Relaxed surfaces of Fe3Pt5Si (P4/mmm)

Miller indices refer to the conventional cell with roughly a = 3.9 Å, c = 16.9 Å. A slab's termination, or an adsorbate's site, needn't be the most stable one. Unless it was free, the lattice is the bulk crystal's, which may come from another functional.

A (001) slab (12 Fe, 20 Pt and 4 Si atoms, net moment 43.9 μB), relaxed in r2SCAN with the first 18 atoms held:
36
Lattice="5.51 0 0 0 5.51 0 0 0 31.3864" pbc="T T F"
Pt 1.378 1.378 12.323
Pt 4.133 1.378 12.323
Pt 1.378 4.133 12.323
Pt 4.133 4.133 12.323
Fe 0 0 14.142
Fe 2.755 2.755 14.142
Fe 2.755 0 14.199
Fe 0 2.755 14.199
Pt 1.378 1.378 16.042
Pt 4.133 1.378 16.042
Pt 1.378 4.133 16.042
Pt 4.133 4.133 16.042
Si 0 0 17.537
Si 2.755 2.755 17.537
Pt 1.378 1.378 19.041
Pt 4.133 1.378 19.041
Pt 1.378 4.133 19.041
Pt 4.133 4.133 19.041
Si 0 0 7.389
Pt 1.411 1.411 8.646
Pt 4.099 1.411 8.646
Pt 1.411 4.099 8.646
Pt 4.099 4.099 8.646
Fe 0 0 10.441
Fe 2.755 0 10.455
Fe 0 2.755 10.455
Fe 2.755 2.755 10.533
Fe 0 0 20.875
Fe 2.755 0 20.9
Fe 0 2.755 20.9
Fe 2.755 2.755 20.968
Pt 1.345 1.345 22.728
Pt 4.165 1.345 22.728
Pt 1.345 4.165 22.728
Pt 4.165 4.165 22.728
Si 2.755 2.755 23.996

A (001) slab (6 Fe, 10 Pt and 2 Si atoms, net moment 22.2 μB), relaxed in r2SCAN with the first 7 atoms held:
18
Lattice="3.8962 0 0 0 3.8962 0 0 0 29.8818" pbc="T T F"
Pt 1.948 0 12.323
Pt 0 1.948 12.323
Fe 0 0 14.142
Fe 1.948 1.948 14.199
Pt 1.948 0 16.042
Pt 0 1.948 16.042
Si 0 0 17.537
Si 0 0 7.229
Pt 1.948 0 8.592
Pt 0 1.948 8.592
Fe 1.948 1.948 10.449
Fe 0 0 10.527
Pt 1.948 0 19.035
Pt 0 1.948 19.035
Fe 1.948 1.948 20.892
Fe 0 0 20.957
Pt 1.948 0 22.654
Pt 0 1.948 22.654

A (115) slab (30 Fe, 50 Pt and 10 Si atoms, net moment 110.9 μB), relaxed in r2SCAN:
90
Lattice="5.51 0 0 2.755 22.01 0 0 0 23.1725" pbc="T T F"
Si 2.755 1.07 7.16
Pt 1.376 3.211 7.186
Pt 4.133 3.211 7.186
Fe 2.755 5.446 7.248
Fe 2.755 18.706 7.244
Fe 5.51 5.482 7.253
Fe 2.755 10.006 7.318
Si 5.51 14.351 7.306
Pt 4.131 16.483 7.327
Pt 6.888 16.483 7.327
Fe 5.51 18.679 7.337
Fe 5.51 10.004 7.402
Pt 4.172 20.953 7.372
Pt 6.847 20.953 7.372
Pt 1.38 7.793 7.48
Pt 4.129 7.792 7.48
Pt 4.167 12.259 7.491
Pt 6.852 12.258 7.491
Pt 1.373 1.217 9.172
Pt 4.136 1.216 9.172
Pt 4.129 14.522 9.325
Pt 6.891 14.523 9.325
Si 2.755 21.192 9.268
Fe 2.755 3.514 9.399
Fe 5.51 3.466 9.392
Si 2.755 12.468 9.397
Pt 1.375 5.794 9.456
Pt 4.135 5.794 9.456
Fe 5.51 16.785 9.535
Pt 4.132 19.122 9.514
Pt 6.888 19.122 9.514
Pt 1.379 10.387 9.603
Pt 4.132 10.387 9.603
Fe 2.755 16.796 9.556
Fe 5.51 8.031 9.673
Fe 2.755 8.077 9.707
Pt 4.127 21.467 11.305
Pt 6.892 21.467 11.305
Fe 2.755 1.772 11.413
Pt 4.126 12.754 11.433
Pt 6.893 12.754 11.432
Fe 5.51 1.815 11.476
Si 5.51 19.472 11.547
Pt 1.378 4.108 11.586
Pt 4.133 4.108 11.586
Si 5.51 10.754 11.625
Fe 2.755 15.113 11.586
Fe 5.51 15.113 11.586
Fe 2.755 6.402 11.696
Pt 4.127 17.472 11.74
Pt 6.894 17.472 11.74
Fe 5.51 6.444 11.76
Pt 1.383 8.759 11.868
Pt 4.128 8.759 11.868
Fe 5.51 0.139 13.465
Fe 2.755 0.185 13.5
Fe 2.755 13.43 13.617
Fe 5.51 13.441 13.638
Pt 4.131 19.839 13.57
Pt 6.889 19.839 13.57
Pt 1.38 2.422 13.717
Pt 4.13 2.422 13.717
Pt 4.132 11.104 13.658
Pt 6.888 11.104 13.658
Fe 5.51 4.702 13.774
Fe 2.755 4.75 13.781
Pt 4.129 15.703 13.848
Pt 6.891 15.704 13.847
Si 2.755 17.758 13.775
Si 2.755 9.034 13.904
Pt 1.382 6.999 14.001
Pt 4.129 7 14.001
Pt 1.375 0.423 15.692
Pt 4.136 0.424 15.692
Pt 4.168 17.968 15.681
Pt 6.853 17.967 15.682
Pt 1.338 9.273 15.8
Pt 4.173 9.273 15.801
Fe 5.51 11.547 15.836
Pt 4.132 13.743 15.846
Pt 6.889 13.743 15.846
Fe 5.51 20.222 15.77
Fe 2.755 2.734 15.92
Fe 5.51 2.77 15.924
Fe 2.756 11.52 15.929
Si 5.51 15.875 15.866
Fe 2.755 20.22 15.854
Pt 1.379 5.005 15.986
Pt 4.132 5.005 15.986
Si 5.51 7.146 16.012

A (113) slab (30 Fe, 50 Pt and 10 Si atoms, net moment 108.5 μB), relaxed in r2SCAN:
90
Lattice="5.51 0 0 2.755 19.0525 0 0 0 26.19" pbc="T T F"
Si 5.51 2.829 7.269
Pt 4.171 12.776 7.43
Pt 6.849 12.776 7.43
Pt 1.382 0.983 7.689
Pt 4.128 0.983 7.689
Fe 2.755 10.569 7.857
Fe 5.51 10.583 7.975
Pt 1.381 8.384 8.245
Pt 4.129 8.384 8.245
Fe 2.755 17.791 8.228
Fe 5.51 17.776 8.153
Pt 4.159 15.616 8.489
Pt 6.861 15.616 8.489
Fe 2.755 6.125 8.722
Fe 5.51 6.15 8.715
Pt 1.385 3.903 8.835
Pt 4.125 3.903 8.835
Si 2.755 13.704 9.106
Si 2.755 1.899 9.434
Pt 4.124 11.712 9.903
Pt 6.896 11.712 9.903
Fe 5.51 9.393 10.213
Fe 2.755 9.45 10.229
Pt 4.142 18.932 10.172
Pt 6.878 18.932 10.172
Fe 2.755 16.625 10.495
Fe 5.51 16.634 10.53
Pt 1.378 7.179 10.716
Pt 4.132 7.179 10.716
Fe 2.755 4.911 11.013
Fe 5.51 4.868 10.963
Pt 4.129 14.373 11.056
Pt 6.891 14.373 11.056
Pt 1.381 2.582 11.351
Pt 4.129 2.582 11.351
Si 5.51 12.452 11.751
Si 5.51 0.649 12.012
Pt 4.135 10.478 12.325
Pt 6.885 10.478 12.325
Pt 4.126 17.706 12.598
Pt 6.894 17.706 12.598
Fe 2.755 8.189 12.762
Fe 5.51 8.236 12.791
Pt 1.378 5.941 13.095
Pt 4.133 5.941 13.095
Fe 2.755 15.467 13.095
Fe 5.51 15.467 13.095
Fe 2.755 3.645 13.399
Fe 5.51 3.692 13.428
Pt 4.126 13.228 13.592
Pt 6.894 13.228 13.592
Pt 1.38 1.404 13.865
Pt 4.13 1.404 13.865
Si 2.755 11.233 14.178
Si 5.51 18.482 14.439
Pt 1.374 9.299 14.839
Pt 4.136 9.299 14.839
Pt 4.129 16.561 15.134
Pt 6.891 16.561 15.134
Fe 2.755 7.014 15.227
Fe 5.51 6.97 15.177
Pt 1.377 4.703 15.474
Pt 4.133 4.703 15.474
Fe 2.755 14.309 15.695
Fe 5.51 14.301 15.66
Fe 5.51 2.432 15.961
Fe 2.755 2.489 15.977
Pt 4.142 12.002 16.018
Pt 6.878 12.002 16.018
Pt 1.369 0.169 16.288
Pt 4.141 0.169 16.288
Si 5.51 9.982 16.756
Si 2.755 17.23 17.084
Pt 1.37 7.979 17.355
Pt 4.14 7.979 17.355
Fe 2.755 5.732 17.475
Fe 5.51 5.756 17.468
Pt 4.159 15.318 17.701
Pt 6.861 15.318 17.701
Pt 1.374 3.497 17.945
Pt 4.136 3.497 17.945
Fe 2.755 13.143 17.962
Fe 5.51 13.158 18.037
Fe 2.755 1.298 18.215
Fe 5.51 1.313 18.333
Pt 4.137 10.899 18.501
Pt 6.883 10.899 18.501
Pt 4.171 18.158 18.76
Pt 6.849 18.158 18.76
Si 2.755 9.052 18.921
